Relaxed structures from a DFT study of these cases:
- an O vacancy with added S near the interface of amorphous Al2O3 on amorphous In3GaZn2O8
- an O vacancy near the interface of amorphous Al2O3 on amorphous In3GaZn2O8

They can include metastable forms and reference structures, such as a clean host or a free molecule. Learned potentials proposed many of the starting structures, and made any amorphous part.

A periodic cell (Al52Ga10In30O157SZn20), relaxed in HSE06:
270
Lattice="11 0 0 0 11 0 0 0 26.1985" pbc="T T T"
O 0.356 10.098 0.198
In 8.299 3.501 0.316
O 7.517 9.441 0.26
In 2.562 3.757 0.63
O 5.554 7.13 0.615
Zn 6.887 0.198 0.82
Zn 3.569 0.358 0.764
O 9.255 5.163 1.012
Ga 5.743 5.246 1.056
In 3.482 7.448 1.091
In 9.37 9.113 1.111
O 5.962 3.175 1.15
O 1.33 7.727 1.156
O 3.865 5.207 1.417
In 0.107 6.024 1.413
Zn 0.05 2.443 1.577
O 9.178 2.266 1.698
O 3.276 9.686 1.733
O 3.303 2.05 1.911
Zn 1.335 9.724 1.941
O 1.044 3.986 2.27
O 9.439 7.49 2.421
O 5.854 0.123 2.462
O 0.862 0.811 2.562
O 8.854 10.524 2.583
Zn 8.466 5.711 2.7
In 5.342 2.131 2.802
O 6.527 5.643 2.77
O 3.943 7.271 3.139
Zn 4.13 5.182 3.411
Ga 10.334 0.108 3.498
Ga 2.35 1.541 3.452
Zn 8.875 2.728 3.521
In 4.289 9.467 3.549
O 0.578 6.509 3.609
O 0.245 9.453 3.62
O 7.158 1.982 3.949
O 9.446 4.506 4.025
Ga 10.202 7.732 4.111
O 4.721 3.522 4.222
O 6.146 8.942 4.216
In 7.273 10.706 4.161
O 3.57 0.386 4.271
In 0.653 4.444 4.313
Zn 2.334 7.11 4.269
O 10.019 1.49 4.614
In 6.436 6.907 4.581
O 2.668 5.28 4.831
O 1.781 2.584 4.856
O 8.541 7.141 5.017
O 2.97 8.715 5.188
Zn 1.196 9.472 5.358
In 6.356 2.895 5.638
O 8.842 10.167 5.582
O 6.866 4.999 5.698
O 10.848 8.101 5.88
Zn 4.372 0.52 6.031
O 6.423 0.531 6.018
In 3.189 3.845 6.139
In 8.969 5.019 6.052
O 0.106 4.851 6.305
O 5.186 6.953 6.277
In 9.113 1.042 6.478
Zn 1.205 1.551 6.459
O 4.574 2.385 6.634
O 8.16 2.973 6.786
In 8.892 8.425 6.83
O 1.288 10.638 6.836
Zn 0.4 6.587 7.056
In 3.915 8.305 7.081
Zn 5.861 5.474 7.32
O 10.649 1.858 7.488
O 9.37 6.453 7.639
O 4.359 10.32 7.585
O 2.146 2.828 7.669
O 1.813 7.796 7.827
O 7.19 8.781 7.959
In 6.452 10.802 8.036
O 4.206 4.699 8.104
Ga 0.966 9.499 8.206
O 8.371 0.587 8.44
In 3.988 2.547 8.708
O 10.207 9.217 8.774
In 7.803 2.804 8.884
O 6.869 4.829 8.934
O 5.961 1.757 8.979
In 0.379 2.998 8.966
Zn 8.67 5.639 9.248
O 4.369 8.088 9.194
O 9.533 3.897 9.677
Zn 2.375 7.578 9.758
In 6.567 8.175 9.835
O 1.83 9.685 9.837
O 3.256 1.051 9.943
In 3.975 10.126 9.872
In 4.884 5.18 10.06
In 9.28 0.155 10.241
O 6.085 10.186 10.19
O 1.775 3.719 10.285
Ga 10.167 8.142 10.314
O 10.866 1.425 10.411
O 8.537 7.261 10.389
O 0.56 6.996 10.506
Zn 1.519 0.493 10.657
O 4.536 3.263 10.746
O 8.026 1.794 10.9
Zn 5.988 1.706 10.966
O 3.245 6.324 10.997
O 6.045 6.552 11.075
In 1.355 5.354 11.517
Ga 2.912 2.88 11.612
O 9.918 9.555 11.563
In 9.427 3.063 11.809
O 3.71 9.467 12.046
Zn 7.887 6.456 12.122
O 2.088 1.383 12.321
In 4.519 7.439 12.297
O 8.151 4.601 12.549
O 10.864 4.362 12.559
O 5.417 1.199 12.699
O 2.561 4.231 12.802
O 6.211 8.521 12.756
Zn 5.518 10.322 12.851
O 10.026 1.521 13.309
Ga 9.952 8.942 13.352
O 8.693 7.607 13.513
In 2.426 9.305 13.647
Ga 0.852 1.393 13.651
S 5.461 4.353 13.682
O 0.613 8.17 13.795
O 3.388 7.337 14.033
Ga 5.844 2.196 14.166
Zn 3.378 5.196 14.203
Al 0.139 4.25 14.277
Al 7.821 4.337 14.257
O 7.652 2.565 14.541
O 1.298 10.836 14.512
In 7.128 8.493 14.624
O 6.36 10.43 14.688
O 0.906 2.786 14.821
O 9.45 9.963 14.838
O 1.254 5.466 14.863
O 9.544 4.597 15.015
In 9.096 1.155 15.212
Al 0.769 7.113 15.228
O 7.36 5.709 15.423
O 3.094 9.379 15.66
O 5.204 1.629 15.858
O 5.602 7.65 15.935
O 10.173 7.289 15.984
Al 3.65 7.659 15.996
O 3.94 5.816 16.063
Al 9.009 5.958 16.073
Al 1.813 10.486 16.242
Al 6.103 0.105 16.26
Al 5.728 5.808 16.341
O 2.871 3.528 16.433
Al 9.714 9.016 16.357
O 1.922 7.127 16.52
Al 1.2 2.631 16.613
O 8.028 8.529 16.649
O 10.316 2.042 16.744
Al 2.22 5.222 16.666
O 7.779 0.454 16.773
O 2.015 1.092 16.867
Al 4.443 2.895 16.926
O 0.279 9.717 16.941
O 5.713 4.155 17.166
O 0.508 4.277 17.181
O 5.469 9.882 17.376
Al 9.75 3.538 17.527
Al 6.472 8.267 17.494
O 8.875 5.124 17.609
O 7.997 2.883 17.918
O 3.936 7.802 17.935
O 6.591 6.387 17.96
Al 7.211 4.462 18.12
O 2.577 10.236 18.212
Al 7.887 1.213 18.362
O 4.195 1.987 18.413
O 2.452 5.325 18.443
Al 4.104 9.456 18.397
Al 2.523 1.108 18.693
Al 0.814 9.607 18.679
O 1.381 2.532 18.791
Al 2.674 6.986 18.886
Al 1.058 4.371 19.094
O 6.453 0.587 19.202
O 1.298 8.011 19.218
O 6.757 8.547 19.25
O 10.152 3.462 19.309
O 10.114 9.084 19.262
O 9.302 0.856 19.376
O 10.985 5.741 19.53
O 0.762 0.178 19.586
Al 10.862 1.822 19.572
Al 7.165 6.816 19.687
Al 5.046 1.547 19.939
O 7.436 4.764 19.887
Al 10.628 7.44 19.94
Al 9.375 5.051 20.015
O 8.871 6.826 20.055
O 4.508 9.409 20.176
Al 6.356 9.998 20.322
Al 9.458 10.334 20.276
O 3.341 0.888 20.383
O 3.41 6.798 20.502
O 5.855 2.866 20.935
O 1.836 4.28 20.87
O 5.897 6.422 20.89
O 7.952 10.189 21.092
O 0.43 1.887 21.298
Al 6.078 4.673 21.312
Al 4.777 7.786 21.28
O 5.542 0.398 21.42
Al 0.922 0.176 21.485
Al 3.768 10.515 21.5
Al 2.913 5.504 21.58
O 2.067 9.84 21.583
O 9.727 4.681 21.723
O 0.101 7.454 21.653
O 10.385 10.388 21.755
O 6.122 8.805 21.972
Al 1.372 3.093 22.079
O 4.323 4.588 22.195
Al 6.41 1.745 22.259
Al 1.673 8.148 22.392
Al 0.094 5.77 22.553
O 3.595 8.248 22.589
O 8.099 2.183 22.697
Al 7.536 9.518 22.664
O 7.126 4.796 22.831
O 1.876 6.304 22.752
Al 8.705 3.923 22.937
O 2.756 2.401 22.992
O 0.651 4.058 23.303
O 3.944 10.907 23.318
Al 10.431 9.964 23.447
O 0.979 0.411 23.457
Al 4.107 3.418 23.515
O 8.959 8.865 23.479
O 7.02 10.992 23.64
O 5.55 2.388 23.684
Al 2.615 0.868 23.89
O 10.031 5.958 23.941
O 0.728 8.792 23.878
O 4.986 6.401 24.108
Al 8.346 1.244 24.228
Al 6.532 5.724 24.244
Al 4.103 7.857 24.21
Al 5.366 10.752 24.363
Al 9.257 7.381 24.469
O 9.776 0.274 24.562
O 9.284 3.467 24.569
O 7.544 7.079 24.833
O 5.343 9.052 24.818
Al 0.001 3.971 24.916
Al 0.475 0.65 25.343
O 3.987 3.389 25.294
O 2.788 8.027 25.355
O 2.302 0.705 25.568
O 7.421 1.756 25.65
Al 5.656 2.576 25.601
O 6.578 4.578 25.59
Al 0.989 8.426 25.642
O 5.155 0.738 25.827
O 0.355 2.382 25.808
Al 6.519 8.168 25.814
O 10.217 7.839 25.862
O 1.028 4.961 25.976

A periodic cell (Al52Ga10In30O157SZn20), relaxed in HSE06:
270
Lattice="11 0 0 0 11 0 0 0 26.1985" pbc="T T T"
O 0.324 10.056 0.204
O 7.526 9.458 0.253
In 8.258 3.509 0.379
O 5.538 7.172 0.633
In 2.572 3.751 0.653
Zn 6.913 0.222 0.8
Zn 3.591 0.336 0.761
O 9.233 5.161 1.035
Ga 5.741 5.285 1.054
In 3.463 7.452 1.089
O 1.308 7.701 1.139
In 9.373 9.084 1.085
O 5.979 3.188 1.151
O 3.866 5.214 1.417
In 0.095 5.998 1.416
Zn 0.06 2.405 1.606
O 9.188 2.251 1.708
O 3.269 9.671 1.741
O 3.307 2.031 1.911
Zn 1.331 9.7 1.942
O 1.046 3.968 2.271
O 5.868 0.123 2.441
O 9.454 7.481 2.412
O 0.87 0.78 2.571
O 8.864 10.492 2.584
Zn 8.463 5.714 2.732
In 5.354 2.124 2.792
O 6.52 5.655 2.774
O 3.921 7.262 3.141
Zn 4.143 5.18 3.416
Ga 10.336 0.075 3.507
Ga 2.362 1.516 3.458
Zn 8.888 2.703 3.537
O 0.577 6.489 3.611
O 0.255 9.426 3.629
In 4.279 9.44 3.561
O 7.165 1.965 3.952
O 9.449 4.486 4.033
Ga 10.206 7.719 4.114
O 4.731 3.511 4.21
O 6.144 8.93 4.211
In 7.275 10.689 4.152
O 3.575 0.359 4.278
In 0.658 4.427 4.318
Zn 2.328 7.093 4.287
O 10.025 1.459 4.62
In 6.441 6.903 4.599
O 2.673 5.261 4.833
O 1.785 2.564 4.854
O 8.548 7.124 5.011
O 2.97 8.695 5.208
Zn 1.198 9.454 5.37
In 6.355 2.884 5.633
O 8.84 10.141 5.589
O 6.869 4.989 5.703
O 10.852 8.077 5.887
Zn 4.381 0.498 6.037
O 6.426 0.503 6.02
In 8.973 4.992 6.061
In 3.182 3.833 6.152
O 0.115 4.831 6.308
O 5.187 6.943 6.287
In 9.11 1.016 6.485
Zn 1.197 1.535 6.459
O 4.574 2.371 6.623
O 8.153 2.951 6.785
O 1.263 10.621 6.846
In 8.899 8.404 6.851
Zn 0.402 6.564 7.065
In 3.912 8.288 7.105
Zn 5.86 5.461 7.327
O 10.637 1.88 7.469
O 9.366 6.422 7.641
O 4.353 10.311 7.605
O 2.151 2.798 7.673
O 1.817 7.764 7.84
O 7.187 8.749 7.978
In 6.455 10.769 8.041
O 4.203 4.682 8.103
Ga 0.96 9.461 8.204
O 8.375 0.562 8.45
In 3.999 2.521 8.697
O 10.207 9.154 8.761
In 7.799 2.786 8.882
O 6.863 4.81 8.939
O 5.964 1.725 8.968
In 0.374 2.979 8.972
O 4.359 8.069 9.208
Zn 8.66 5.623 9.258
O 9.522 3.88 9.687
Zn 2.368 7.553 9.787
O 1.829 9.662 9.83
In 6.545 8.151 9.863
In 3.971 10.116 9.903
O 3.239 1.059 9.978
In 4.874 5.161 10.071
O 6.089 10.17 10.203
In 9.251 0.145 10.269
O 1.766 3.692 10.292
Ga 10.17 8.104 10.321
O 10.853 1.399 10.398
O 8.529 7.238 10.402
O 0.565 6.961 10.538
Zn 1.481 0.435 10.65
O 4.548 3.235 10.725
O 8.015 1.795 10.91
Zn 5.986 1.697 10.962
O 3.243 6.292 11.027
O 6.024 6.527 11.101
Ga 2.911 2.769 11.549
In 1.402 5.313 11.572
O 9.902 9.54 11.55
In 9.414 3.076 11.814
O 3.73 9.456 12.028
Zn 7.87 6.453 12.142
O 2.071 1.293 12.316
In 4.491 7.37 12.385
O 10.854 4.373 12.574
O 8.143 4.6 12.584
O 5.417 1.164 12.689
O 2.588 4.088 12.794
O 6.203 8.476 12.774
Zn 5.521 10.282 12.826
O 10.021 1.528 13.302
Ga 9.956 8.938 13.344
O 8.698 7.603 13.52
Ga 0.841 1.394 13.641
S 5.468 4.305 13.658
In 2.453 9.38 13.657
O 0.625 8.209 13.758
Ga 5.884 2.148 14.149
O 3.346 7.479 14.067
Al 0.111 4.26 14.292
Al 7.815 4.322 14.289
Zn 3.356 4.529 14.454
O 1.285 10.862 14.544
O 7.673 2.545 14.55
In 7.138 8.502 14.627
O 6.383 10.448 14.677
O 0.916 2.798 14.805
O 1.259 5.462 14.831
O 9.453 9.962 14.834
O 9.532 4.588 15.059
In 9.109 1.134 15.211
Al 0.807 7.126 15.16
O 7.349 5.71 15.426
O 3.117 9.44 15.704
O 5.222 1.631 15.859
O 10.205 7.297 15.942
Al 3.641 7.678 15.941
O 5.61 7.671 15.935
O 3.938 5.833 16.018
Al 9.001 6.003 16.07
Al 6.119 0.105 16.259
O 2.919 3.566 16.314
Al 5.71 5.839 16.342
Al 9.741 9.013 16.348
Al 1.824 10.517 16.264
O 1.913 7.152 16.498
Al 1.185 2.639 16.596
O 8.056 8.501 16.649
O 10.33 2.061 16.727
Al 2.204 5.29 16.655
O 7.795 0.454 16.776
O 2.048 1.136 16.866
Al 4.476 2.901 16.924
O 0.282 9.748 16.95
O 0.54 4.294 17.148
O 5.713 4.178 17.157
O 5.487 9.89 17.378
Al 9.751 3.569 17.485
Al 6.483 8.276 17.494
O 8.887 5.164 17.613
O 8.002 2.915 17.879
O 3.931 7.808 17.925
O 6.587 6.401 17.96
Al 7.213 4.495 18.108
O 2.579 10.273 18.224
Al 7.89 1.247 18.35
O 4.194 2.042 18.423
O 2.465 5.336 18.427
Al 4.098 9.464 18.369
Al 2.534 1.141 18.702
Al 0.819 9.632 18.685
O 1.393 2.563 18.782
Al 2.68 7.001 18.89
Al 1.062 4.393 19.087
O 6.448 0.63 19.179
O 1.307 8.034 19.218
O 6.759 8.562 19.248
O 10.166 3.488 19.262
O 10.119 9.108 19.26
O 9.303 0.89 19.364
O 10.994 5.774 19.486
O 0.759 0.208 19.584
Al 10.864 1.851 19.562
Al 7.164 6.832 19.691
O 7.436 4.787 19.876
Al 10.627 7.463 19.925
Al 5.057 1.59 19.953
Al 9.38 5.072 19.962
O 8.875 6.845 20.036
O 4.502 9.431 20.158
Al 6.347 10.03 20.3
Al 9.456 10.365 20.261
O 3.34 0.93 20.385
O 3.401 6.81 20.511
O 1.821 4.311 20.882
O 5.895 6.443 20.894
O 5.867 2.889 20.961
O 7.945 10.222 21.066
O 0.428 1.912 21.289
Al 6.094 4.689 21.325
Al 4.774 7.812 21.277
O 5.546 0.427 21.397
Al 0.918 0.2 21.484
Al 3.772 10.549 21.48
O 9.773 4.675 21.647
Al 2.904 5.528 21.603
O 0.086 7.473 21.644
O 2.068 9.863 21.573
O 10.376 10.414 21.746
O 6.109 8.844 21.971
Al 1.351 3.12 22.087
O 4.316 4.614 22.214
Al 6.459 1.748 22.29
Al 1.661 8.169 22.383
Al 0.054 5.782 22.519
O 3.577 8.251 22.586
O 8.124 2.304 22.695
Al 7.515 9.592 22.652
O 7.134 4.866 22.843
O 1.832 6.313 22.765
O 2.731 2.433 23.017
Al 8.774 4.102 22.988
O 0.598 4.062 23.323
O 3.952 10.937 23.294
O 0.981 0.429 23.445
Al 10.399 9.985 23.435
Al 4.105 3.431 23.52
O 8.925 8.9 23.47
O 7.012 0.091 23.585
O 5.55 2.414 23.691
O 9.784 5.901 23.786
Al 2.616 0.874 23.883
O 0.703 8.81 23.864
O 4.952 6.428 24.14
Al 8.468 1.457 24.243
Al 4.091 7.9 24.212
Al 6.503 5.762 24.252
Al 5.381 10.803 24.339
Al 9.194 7.386 24.421
O 9.787 0.308 24.559
O 9.307 3.369 24.602
O 7.502 7.118 24.844
O 5.333 9.1 24.812
Al 0.043 3.83 24.954
Al 0.494 0.59 25.344
O 3.98 3.392 25.305
O 2.77 8.044 25.351
O 2.316 0.613 25.555
Al 5.656 2.585 25.597
O 6.575 4.617 25.6
Al 0.969 8.404 25.623
O 7.426 1.785 25.653
O 5.161 0.758 25.823
O 0.412 2.308 25.845
O 10.207 7.782 25.8
Al 6.493 8.21 25.82
O 0.997 4.914 25.974

A periodic cell (Al52Ga10In30O158Zn20), relaxed in r2SCAN:
270
Lattice="11 0 0 0 11 0 0 0 26.1985" pbc="T T T"
O 0.328 10.055 0.206
O 7.538 9.455 0.256
In 8.202 3.514 0.385
O 5.43 7.096 0.36
In 2.519 3.725 0.592
Zn 6.949 0.232 0.828
Zn 3.616 0.339 0.762
O 9.156 5.2 0.945
Ga 5.67 5.247 0.967
O 5.985 3.209 1.113
In 3.442 7.447 1.122
In 9.399 9.131 1.097
O 1.311 7.723 1.155
O 3.81 5.193 1.385
In 0.037 6.035 1.389
Zn 0.004 2.451 1.612
O 9.143 2.257 1.725
O 3.245 9.682 1.733
O 3.259 2.055 1.865
Zn 1.316 9.737 1.957
O 0.991 4.003 2.241
O 5.813 0.171 2.397
O 9.373 7.483 2.364
O 0.809 0.84 2.569
O 8.777 10.57 2.563
O 6.445 5.676 2.653
Zn 8.375 5.731 2.667
In 5.298 2.156 2.783
O 3.954 7.243 3.151
Ga 2.302 1.604 3.444
Zn 4.079 5.171 3.401
Ga 10.258 0.165 3.491
O 0.119 9.471 3.527
Zn 8.812 2.743 3.559
O 0.509 6.529 3.564
In 4.233 9.523 3.58
O 7.088 2.034 3.984
O 9.345 4.541 3.971
Ga 10.094 7.72 4.08
O 6.127 8.969 4.079
O 3.538 0.47 4.242
O 4.599 3.492 4.221
Zn 2.269 7.129 4.23
In 7.194 10.756 4.162
In 0.575 4.466 4.284
In 6.321 6.943 4.51
O 9.919 1.489 4.687
O 2.6 5.308 4.784
O 1.694 2.616 4.855
O 8.441 7.15 4.966
O 2.864 8.758 5.096
Zn 1.081 9.502 5.245
O 6.675 5.077 5.648
In 6.193 2.967 5.664
O 8.633 10.215 5.722
O 10.757 8.136 5.798
O 6.179 0.54 5.955
In 8.82 5.063 6.017
Zn 4.138 0.675 6.071
In 3.055 3.957 6.221
O 0.002 4.846 6.244
O 5.111 7.151 6.218
Zn 0.965 1.59 6.401
In 8.866 1.124 6.573
O 1.259 10.673 6.686
O 4.465 2.477 6.837
O 8.015 3.106 6.804
In 8.85 8.425 6.892
Zn 0.322 6.588 6.987
In 3.704 8.332 7.073
Zn 5.697 5.7 7.314
O 10.507 1.62 7.627
O 1.881 2.883 7.65
O 9.343 6.45 7.56
O 4.144 10.411 7.563
O 1.685 7.787 7.737
In 6.247 10.558 7.871
O 3.975 4.949 8.068
O 7.186 8.734 8.135
Ga 0.86 9.534 8.061
O 7.742 0.928 8.434
O 10.222 8.967 8.677
O 6.901 5.203 8.791
In 3.607 2.893 8.853
In 7.515 3.045 8.96
In 0.167 2.884 9.082
Zn 8.75 5.767 9.242
O 4.03 8.173 9.163
Zn 2.482 7.179 9.625
O 1.589 10.086 9.637
O 5.5 3.171 9.746
O 9.386 3.938 9.662
In 3.644 10.221 9.793
O 5.75 10.365 10.114
In 5.248 5.256 10.202
In 8.535 0.158 10.336
O 3.591 1.353 10.313
O 1.836 3.494 10.292
Ga 10.505 8.074 10.331
In 7.167 8.652 10.309
O 10.313 1.418 10.496
O 0.824 6.784 10.53
O 8.878 7.207 10.54
O 7.646 2.01 11.001
Zn 0.535 10.99 10.954
O 3.486 6.111 11.087
O 6.284 6.854 11.141
Zn 5.761 2.28 11.468
Ga 2.616 2.294 11.593
O 10.483 9.43 11.638
In 9.328 2.958 11.806
In 1.638 5.168 11.788
O 3.587 9.479 11.892
O 5.626 4.129 12.135
Zn 5.342 10.514 12.124
Zn 8.062 6.406 12.166
In 4.615 7.572 12.241
O 1.643 0.908 12.26
O 10.999 3.963 12.425
O 2.916 3.68 12.732
O 8.293 4.612 12.733
O 6.236 8.949 12.726
O 5.054 1.218 12.906
Ga 10.071 8.884 13.354
O 9.899 1.497 13.472
O 8.656 7.683 13.511
O 5.579 4.506 13.566
In 2.5 9.408 13.663
Ga 0.704 1.26 13.779
O 0.738 8.235 13.81
O 3.546 7.532 13.966
Al 7.32 4.209 14.104
O 1.201 5.507 14.085
Al 0.121 4.127 14.169
Zn 3.675 4.343 14.321
Ga 5.969 1.363 14.451
O 7.434 2.489 14.504
In 7.178 8.794 14.59
O 1.078 2.764 14.747
O 1.336 10.824 14.682
O 9.491 9.909 14.823
Al 0.85 6.954 14.99
O 6.584 10.735 15.071
In 9.064 1.119 15.327
O 9.775 4.405 15.296
O 7.339 5.498 15.374
O 3.168 9.341 15.742
O 4.123 5.712 15.824
O 10.264 7.196 15.811
Al 3.734 7.602 15.813
Al 9.032 5.913 15.94
O 5.713 7.664 15.909
O 5.273 1.56 16.169
O 3.091 3.507 16.253
O 2.025 6.863 16.257
Al 9.84 8.919 16.299
Al 5.817 5.845 16.369
Al 1.911 10.438 16.353
Al 1.323 2.576 16.533
O 8.143 8.446 16.618
O 10.511 2.033 16.722
Al 2.484 5.184 16.734
Al 6.297 0.224 16.88
O 2.151 1.083 16.928
O 8.114 0.333 16.992
O 0.36 9.621 16.99
Al 4.553 2.884 17.079
O 0.806 4.29 17.081
Al 9.921 3.676 17.209
O 5.771 4.173 17.208
Al 6.606 8.223 17.488
O 5.568 9.761 17.503
O 8.181 2.956 17.596
O 8.994 5.248 17.583
O 6.683 6.363 17.932
O 3.947 7.659 17.906
Al 7.358 4.47 18.015
O 2.633 10.181 18.248
Al 8.084 1.413 18.373
Al 4.13 9.315 18.39
O 2.665 5.267 18.501
O 4.097 2.145 18.582
O 6.41 0.972 18.712
Al 0.898 9.551 18.726
Al 2.554 1.09 18.775
O 1.464 2.543 18.843
O 10.228 3.487 19.106
Al 1.175 4.345 19.066
Al 2.843 6.913 19.068
O 1.428 7.944 19.26
O 6.859 8.446 19.265
O 10.218 9.057 19.325
O 0.795 0.195 19.543
O 9.319 0.936 19.514
Al 10.902 1.866 19.513
O 0.117 5.727 19.466
Al 7.256 6.736 19.674
O 7.544 4.657 19.803
Al 5.105 1.512 19.922
Al 9.489 4.997 19.884
Al 10.701 7.394 19.931
O 8.962 6.755 20.032
O 4.533 9.328 20.15
Al 9.462 10.318 20.258
O 3.394 0.766 20.44
Al 6.314 9.673 20.459
O 3.531 6.702 20.7
O 1.84 4.268 20.921
O 6.028 6.296 20.893
O 5.931 2.798 20.961
O 7.968 10.033 21.035
O 5.796 0.331 21.184
O 0.404 1.887 21.273
Al 6.228 4.55 21.252
Al 0.889 0.177 21.44
O 1.937 9.759 21.505
Al 3.672 10.264 21.458
O 9.848 4.606 21.605
Al 2.931 5.407 21.702
O 0.112 7.39 21.664
Al 4.925 7.423 21.758
O 10.341 10.422 21.765
Al 1.341 3.058 22.089
O 6.184 8.708 22.057
Al 6.564 1.619 22.231
O 4.365 4.506 22.26
Al 1.648 8.118 22.399
Al 0.093 5.721 22.519
O 3.559 8.414 22.598
O 8.193 2.264 22.671
Al 7.605 9.538 22.685
O 7.198 4.799 22.8
O 1.882 6.281 22.829
O 2.718 2.339 22.983
Al 8.835 4.059 22.954
O 4.014 10.913 23.196
O 0.625 4.018 23.335
O 0.987 0.362 23.424
O 7.064 0.057 23.536
Al 4.133 3.262 23.466
O 8.997 8.875 23.528
Al 10.456 9.998 23.453
O 5.569 2.233 23.647
O 5.089 6.686 23.561
Al 2.637 0.775 23.826
O 9.797 5.837 23.778
O 0.726 8.777 23.882
Al 6.497 5.777 24.114
Al 4.106 8.022 24.224
Al 8.542 1.494 24.255
Al 5.422 10.873 24.3
Al 9.227 7.332 24.441
O 9.828 0.321 24.596
O 9.325 3.323 24.603
O 7.499 7.098 24.802
O 5.363 9.162 24.816
Al 0.039 3.842 24.96
O 3.977 3.34 25.245
Al 0.533 0.595 25.366
O 6.426 4.608 25.448
O 2.79 8.002 25.35
O 2.354 0.543 25.513
O 7.435 1.78 25.634
Al 5.657 2.569 25.561
Al 0.983 8.381 25.635
O 5.171 0.762 25.822
O 10.23 7.733 25.828
Al 6.521 8.224 25.79
O 0.491 2.328 25.862
O 0.969 4.966 25.947
